Relaxed surfaces of Ca2La3V3O13 (P63/m)

Miller indices refer to the conventional cell with roughly a = 9.8 Å, c = 7.2 Å. A slab's termination, or an adsorbate's site, needn't be the most stable one. Unless it was free, the lattice is the bulk crystal's, which may come from another functional.

A (0001) slab (8 Ca, 12 La, 52 O and 12 V atoms, net moment 8 μB), relaxed in r2SCAN with the first 34 atoms held:
84
Lattice="9.8922 0 0 -4.9461 8.5669 0 0 0 29.5483" pbc="T T F"
O 0 0 13.209
La 7.572 0.044 13.209
O 3.974 1.509 13.209
La 1.198 1.988 13.209
O 6.598 2.687 13.209
V -1.752 3.475 13.209
O 4.266 4.371 13.209
O 1.251 4.525 13.209
O -1.653 5.221 13.209
V 2.812 5.312 13.209
La 6.068 6.535 13.209
O 0.402 7.388 13.209
V -1.061 8.346 13.209
O -0.793 2.874 14.563
O 2.853 6.443 14.563
O -2.06 7.816 14.563
Ca 4.946 2.856 14.985
Ca 0 5.711 15.016
O 7.007 0.751 15.438
O 2.093 2.124 15.438
O 5.739 5.693 15.438
O 0 0 16.792
V 6.007 0.221 16.792
O 4.544 1.178 16.792
La -1.122 2.032 16.792
V 2.134 3.254 16.792
O 6.6 3.346 16.792
O 3.695 4.042 16.792
O 0.68 4.196 16.792
V 6.698 5.092 16.792
O -1.652 5.88 16.792
La 3.748 6.579 16.792
O 0.972 7.058 16.792
La -2.626 8.523 16.792
Ca 0 5.711 8.027
O 6.677 1.249 8.144
O 2.69 2.16 8.144
O 5.472 5.157 8.144
Ca 4.946 2.856 8.331
O 0.447 3.869 9.031
O -1.819 6.245 9.031
O 1.372 7.02 9.031
O 0 0 9.289
V 6.113 0.232 9.451
V 2.091 3.157 9.451
V 6.635 5.178 9.451
La -1.14 2.01 9.684
La 3.776 6.575 9.684
La -2.636 8.549 9.684
O 4.623 1.068 9.939
O 6.656 3.469 9.939
O 3.56 4.029 9.939
O 7.263 0.457 10.805
O 1.711 2.048 10.805
O 5.865 6.061 10.805
Ca 4.946 2.856 11.566
Ca 0 5.711 11.658
O -0.774 2.905 11.813
O 2.817 6.444 11.813
O -2.043 7.785 11.813
O 7.135 0.621 18.1
O 1.917 2.077 18.1
O 5.787 5.868 18.1
Ca 4.946 2.856 18.581
Ca 0 5.711 18.59
O -0.705 3.272 18.999
O 2.464 6.321 18.999
O -1.76 7.541 18.999
O 0 0 19.919
O 3.77 1.494 20.034
O 6.713 2.518 20.034
O 4.355 4.555 20.034
La 7.619 0.105 20.387
La 1.228 1.916 20.387
V -1.755 3.364 20.379
V 2.91 5.365 20.379
La 5.992 6.546 20.387
V -1.155 8.405 20.379
O 1.612 4.311 20.704
O -2.019 5.016 20.704
O 0.407 7.807 20.704
O -0.943 2.329 21.479
O 3.401 6.586 21.479
O -2.458 8.219 21.479

A (0001) slab (8 Ca, 12 La, 52 O and 12 V atoms, net moment 8 μB), relaxed in r2SCAN with the first 34 atoms held:
84
Lattice="9.8922 0 0 -4.9461 8.5669 0 0 0 30.0013" pbc="T T F"
O 0 0 13.209
La 7.572 0.044 13.209
O 3.974 1.509 13.209
La 1.198 1.988 13.209
O 6.598 2.687 13.209
V -1.752 3.475 13.209
O 4.266 4.371 13.209
O 1.251 4.525 13.209
O -1.653 5.221 13.209
V 2.812 5.312 13.209
La 6.068 6.535 13.209
O 0.402 7.388 13.209
V -1.061 8.346 13.209
O -0.793 2.874 14.563
O 2.853 6.443 14.563
O -2.06 7.816 14.563
Ca 4.946 2.856 14.985
Ca 0 5.711 15.016
O 7.007 0.751 15.438
O 2.093 2.124 15.438
O 5.739 5.693 15.438
O 0 0 16.792
V 6.007 0.221 16.792
O 4.544 1.178 16.792
La -1.122 2.032 16.792
V 2.134 3.254 16.792
O 6.6 3.346 16.792
O 3.695 4.042 16.792
O 0.68 4.196 16.792
V 6.698 5.092 16.792
O -1.652 5.88 16.792
La 3.748 6.579 16.792
O 0.972 7.058 16.792
La -2.626 8.523 16.792
O 6.75 1.196 8.293
O 2.607 2.123 8.293
O 5.481 5.248 8.293
Ca 4.946 2.856 8.39
O 0 0 9.308
O 0.57 3.973 9.544
O -1.79 6.087 9.544
O 1.22 7.074 9.544
V 6.114 0.235 9.608
V 2.092 3.154 9.608
V 6.632 5.178 9.608
La -1.109 2.036 9.655
La 3.737 6.589 9.655
La -2.628 8.509 9.655
O 4.6 1.07 9.98
O 6.666 3.449 9.98
O 3.572 4.048 9.98
O 7.315 0.611 10.872
O 1.818 1.926 10.872
O 5.706 6.029 10.872
Ca 0 5.711 11.142
Ca 4.946 2.856 11.587
O -0.804 2.811 11.873
O 2.913 6.465 11.873
O -2.109 7.858 11.873
O 7.055 0.709 18.129
O 2.033 2.102 18.129
O 5.75 5.756 18.129
Ca 0 5.711 18.415
Ca 4.946 2.856 18.859
O -0.759 2.538 19.13
O 3.128 6.64 19.13
O -2.369 7.956 19.13
O 1.374 4.519 20.021
O -1.72 5.118 20.021
O 0.346 7.497 20.021
La 7.574 0.058 20.347
La 1.209 1.978 20.347
La 6.055 6.531 20.347
V -1.686 3.389 20.393
V 2.854 5.413 20.393
V -1.168 8.332 20.393
O 3.726 1.493 20.457
O 6.736 2.48 20.457
O 4.376 4.594 20.457
O 0 0 20.693
Ca 0 5.711 21.611
O -0.535 3.319 21.708
O 2.339 6.444 21.708
O -1.804 7.371 21.708

A (10-12) slab (16 Ca, 24 La, 104 O and 24 V atoms, net moment 16 μB), relaxed in r2SCAN with the first 76 atoms held:
168
Lattice="9.8922 0 0 0 18.5716 0 0 0 30.2715" pbc="T T F"
O 2.853 11.304 12.247
V 7.08 17.126 12.228
O 1.653 17.21 12.192
O 6.598 7.316 12.447
O 0.793 1.326 12.536
O 2.886 3.623 12.524
La 1.198 6.671 12.716
La 3.824 15.998 12.699
Ca 4.946 1.506 12.918
O 3.974 6.23 12.901
Ca 0 10.804 12.947
O 9.49 15.211 13.029
O 7.799 2.356 13.053
O 5.739 10.949 13.343
V 1.061 14.327 13.398
O 0 4.837 13.483
La 7.572 4.878 13.466
O 4.946 14.123 13.483
La 7.267 14.083 13.5
V 3.885 4.634 13.568
O 9.099 8.012 13.623
O 5.348 3.75 13.938
O 7.039 16.605 13.913
Ca 4.946 8.157 14.02
Ca 0 17.455 14.049
O 0.972 12.731 14.066
La 3.748 12.29 14.25
La 1.122 2.963 14.267
O 2.06 15.338 14.443
O 4.153 17.635 14.43
O 8.24 11.645 14.52
V 7.758 1.835 14.739
O 2.093 7.657 14.72
O 3.293 1.75 14.774
V 6.698 10.917 14.824
O 6.198 1.108 15.043
O 2.886 4.667 15.022
O 9.213 0.966 15.102
O 7.007 6.39 15.25
O 3.695 9.949 15.229
O 0.68 10.091 15.17
V 3.195 0.14 15.448
V 2.134 9.222 15.533
O 6.6 9.307 15.497
O 7.799 3.4 15.552
O 5.739 11.994 15.841
O 7.832 14.29 15.829
O 1.652 17.984 15.752
La 8.77 8.094 16.005
La 6.145 17.339 16.022
Ca 0 12.174 16.223
O 8.92 16.898 16.206
Ca 4.946 2.9 16.252
O 4.544 7.307 16.334
O 2.853 13.024 16.359
O 0.793 3.045 16.648
V 6.007 6.423 16.703
O 0 6.22 16.788
La 2.32 6.179 16.805
La 2.626 15.546 16.771
O 4.946 15.505 16.788
O 4.153 0.108 16.928
V 8.832 15.302 16.874
O 2.093 8.701 17.218
O 0.402 14.418 17.243
Ca 0 0.253 17.325
O 5.919 4.827 17.371
Ca 4.946 9.551 17.354
La 8.694 4.386 17.555
La 6.068 13.631 17.572
O 7.007 7.434 17.748
O 9.099 9.731 17.735
O 3.294 3.741 17.825
V 2.812 12.503 18.044
O 7.039 18.324 18.025
O 8.239 12.418 18.079
O 4.386 14.808 8.034
O 3.5 17.547 8.155
O 1.815 4.932 8.319
O 7.174 4.354 8.426
O 3.666 7.162 8.697
O 0.733 7.43 8.789
V 3.412 15.997 8.797
V 2.171 6.486 8.956
O 7.357 12.17 9.314
O 1.904 15.303 9.251
La 9.183 5.211 9.398
La 6.154 14.349 9.537
O 2.569 10.331 9.705
Ca 4.797 0.03 9.759
O 6.316 1.967 9.785
V 6.344 3.701 9.754
Ca 0.333 9.503 9.763
O 8.735 14.466 9.851
O 0.647 0.056 10.086
O 4.807 4.425 10.062
O 0.214 3.328 10.185
La 2.507 3.443 10.229
La 2.56 12.816 10.169
V 8.772 12.779 10.264
O 4.341 16.237 10.26
O 0.34 11.783 10.384
O 4.826 12.771 10.432
O 2.288 5.975 10.644
Ca 0.231 16.156 10.714
Ca 4.66 6.75 10.804
O 3.265 1.156 10.967
La 8.752 1.568 11.029
O 7.438 4.2 10.989
La 6.175 10.947 11.022
O 9.072 6.709 11.175
O 8.304 9.544 11.214
V 2.872 9.79 11.337
V 1.72 0.255 11.436
O 4.436 8.973 11.512
O 6.631 15.553 11.528
O 1.314 9.023 11.764
O 7.908 12.467 11.842
O 5.829 18.313 11.757
O 2.1 14.288 11.928
O 8.659 17.843 11.926
V 8.154 7.992 12.08
V 1.739 3.065 18.192
O 1.233 11.786 18.345
O 7.792 15.341 18.343
O 1.984 17.162 18.429
O 8.578 2.034 18.508
O 4.063 11.315 18.515
O 3.261 14.076 18.743
O 5.456 2.084 18.759
V 8.172 10.802 18.835
V 7.02 1.267 18.934
O 1.588 1.513 19.057
O 0.82 4.348 19.096
La 3.717 0.11 19.25
La 1.14 9.489 19.242
O 2.454 6.857 19.283
O 6.627 9.901 19.304
Ca 5.232 4.307 19.467
O 7.604 5.082 19.628
Ca 9.661 13.473 19.557
O 5.066 16.858 19.839
O 9.552 17.845 19.888
La 7.386 7.614 20.043
O 5.552 13.392 20.011
V 1.121 16.85 20.007
O 9.679 7.729 20.086
La 7.332 16.813 20.103
O 5.085 6.632 20.209
O 9.245 11.001 20.186
O 1.158 15.163 20.421
Ca 9.559 1.554 20.508
V 3.548 7.356 20.517
O 3.577 9.09 20.486
Ca 5.095 11.027 20.512
O 7.323 0.726 20.567
La 3.738 15.28 20.735
La 0.709 5.846 20.874
O 7.988 14.325 21.021
O 2.535 17.459 20.957
V 7.721 4.571 21.316
O 9.159 3.627 21.482
V 6.481 13.631 21.475
O 6.226 3.895 21.575
O 2.719 6.703 21.845
O 8.077 6.125 21.952
O 6.393 12.082 22.117
O 5.507 14.821 22.238

A (10-11) slab (8 Ca, 12 La, 52 O and 12 V atoms, net moment 8 μB), relaxed in r2SCAN with the first 38 atoms held:
84
Lattice="9.8922 0 0 4.9461 11.1682 0 0 0 27.7693" pbc="T T F"
O 4.544 6.65 11.755
O 3.293 0.881 11.909
V 7.758 0.951 11.85
Ca 4.946 9.096 12.065
O 7.799 2.687 12.164
O 11.985 8.244 12.187
O 6.198 0.347 12.356
V 6.007 5.915 12.369
O 9.099 9.38 12.376
O 9.213 0.229 12.454
O 9.892 5.746 12.511
La 12.213 5.712 12.539
Ca 4.946 2.416 12.981
V 8.141 10.71 13.029
O 7.007 7.19 13.068
O 10.685 2.672 13.316
O 5.919 4.588 13.479
O 6.598 10.105 13.535
La 8.694 4.221 13.786
La 11.091 9.569 13.984
O 3.294 3.685 14.234
O 13.866 9.202 14.29
O 9.099 11.118 14.453
V 1.752 3.08 14.74
O 12.778 6.6 14.702
Ca 9.892 0.206 14.789
La 7.572 8.078 15.23
O 5.626 2.393 15.315
O 9.892 8.044 15.259
O 8.641 2.275 15.413
O 10.685 4.41 15.393
V 3.885 7.875 15.4
O 7.799 5.547 15.583
O 11.985 11.103 15.606
Ca 4.946 4.694 15.705
O 1.653 1.741 15.86
V 7.08 1.671 15.919
O 5.348 7.14 16.015
O 5.801 9.706 7.856
La 9.045 0.099 8.752
O 5.053 4.601 8.998
O 2.938 2.217 9.146
O 8.335 10.104 9.073
V 6.756 9.667 9.253
O 9.411 2.225 9.454
Ca 4.737 6.773 9.499
V 3.967 3.411 9.785
La 7.272 3.368 9.934
O 10.601 8.9 9.905
O 13.543 9.033 9.923
O 7.284 0.665 10.032
O 12.211 6.639 10.026
O 6.597 8.141 10.118
O 5.901 10.85 10.23
Ca 4.966 0.094 10.368
V 12.055 8.272 10.444
O 5.297 2.493 10.657
La 1.33 2.035 11.016
O 7.223 5.451 11.041
O 2.923 3.867 11.24
La 8.733 7.361 11.271
La 11.051 6.429 16.498
O 6.969 9.923 16.53
O 12.562 8.339 16.728
La 3.617 0.587 16.754
O 9.542 0.128 17.112
V 7.73 5.518 17.325
Ca 9.873 2.527 17.401
O 3.991 2.94 17.54
O 7.555 1.957 17.737
O 3.296 5.649 17.652
O 7.574 7.151 17.743
O 6.241 4.757 17.846
La 12.513 10.422 17.835
O 9.183 4.89 17.864
V 5.925 10.379 17.985
O 5.427 0.397 18.315
Ca 5.155 7.017 18.27
V 3.137 4.123 18.516
O 2.008 0.405 18.624
O 11.449 3.686 18.696
O 4.839 9.189 18.771
La 5.794 2.523 19.017
O 4.091 4.084 19.913

A (10-10) slab (8 Ca, 12 La, 52 O and 12 V atoms, net moment 8 μB), relaxed in r2SCAN with the first 42 atoms held:
84
Lattice="7.165 0 0 0 9.8922 0 0 0 32.2957" pbc="T T F"
O 1.791 1.652 12.016
Ca 0.016 0 12.185
Ca 3.567 0 12.185
O 0.437 4.153 12.204
O 3.145 4.153 12.204
V 5.374 7.08 12.584
O 5.374 1.653 12.675
V 1.791 3.195 12.805
O 5.374 8.641 13.372
O 5.374 5.626 13.525
O 1.791 9.213 13.7
O 1.791 6.198 13.854
V 5.374 1.752 14.421
O 1.791 3.293 14.55
V 1.791 7.758 14.642
O 4.02 0.793 15.022
O 6.728 0.793 15.022
Ca 3.598 4.946 15.041
Ca 7.149 4.946 15.041
O 5.374 3.294 15.21
O 0.437 7.799 15.773
O 3.145 7.799 15.773
La 1.791 1.122 15.865
La 5.374 8.694 15.909
O 5.374 5.919 16.387
O 1.791 5.348 16.718
O 0.437 2.886 17.146
O 3.145 2.886 17.146
V 1.791 3.885 17.676
O 1.791 0 17.896
O 5.374 0 17.896
La 5.374 2.32 17.852
La 1.791 7.572 17.94
V 5.374 6.007 18.117
O 4.02 7.007 18.647
O 6.728 7.007 18.647
O 5.374 4.544 19.075
O 1.791 3.974 19.406
La 1.791 1.198 19.884
La 5.374 8.77 19.928
O 4.02 2.093 20.02
O 6.728 2.093 20.02
O 1.791 0.115 7.972
O 5.374 0.092 8.124
O 0.484 7.583 8.889
O 3.099 7.583 8.889
V 1.791 8.669 8.995
La 1.791 2.114 9.327
La 5.374 7.317 9.254
O 1.791 4.282 9.511
V 5.374 0.806 9.586
O 5.374 5.169 9.626
O 4.026 1.817 10.028
O 6.722 1.817 10.028
O 1.791 9.329 10.603
O 5.374 9.393 10.707
La 1.791 5.93 10.835
La 5.374 3.746 11.182
O 4.002 7.078 11.586
O 6.746 7.078 11.586
Ca 0.029 4.877 20.723
Ca 3.553 4.877 20.723
O 0.315 9.209 20.92
O 3.268 9.209 20.92
V 5.374 2.212 21.146
O 1.791 6.398 21.244
O 5.374 6.602 21.46
V 1.791 8.231 21.47
O 5.374 3.857 21.877
O 1.791 1.252 22.401
O 1.791 4.025 22.463
O 5.374 1.255 22.624
Ca 0.009 0.027 23.242
Ca 3.573 0.027 23.242
V 5.374 6.762 23.186
O 1.791 8.371 23.399
V 1.791 2.588 23.601
La 1.791 6.046 23.699
O 5.374 8.42 23.704
O 4.079 5.647 23.94
O 6.669 5.647 23.94
La 5.374 3.57 24.143
O 0.264 2.348 24.443
O 3.319 2.348 24.443
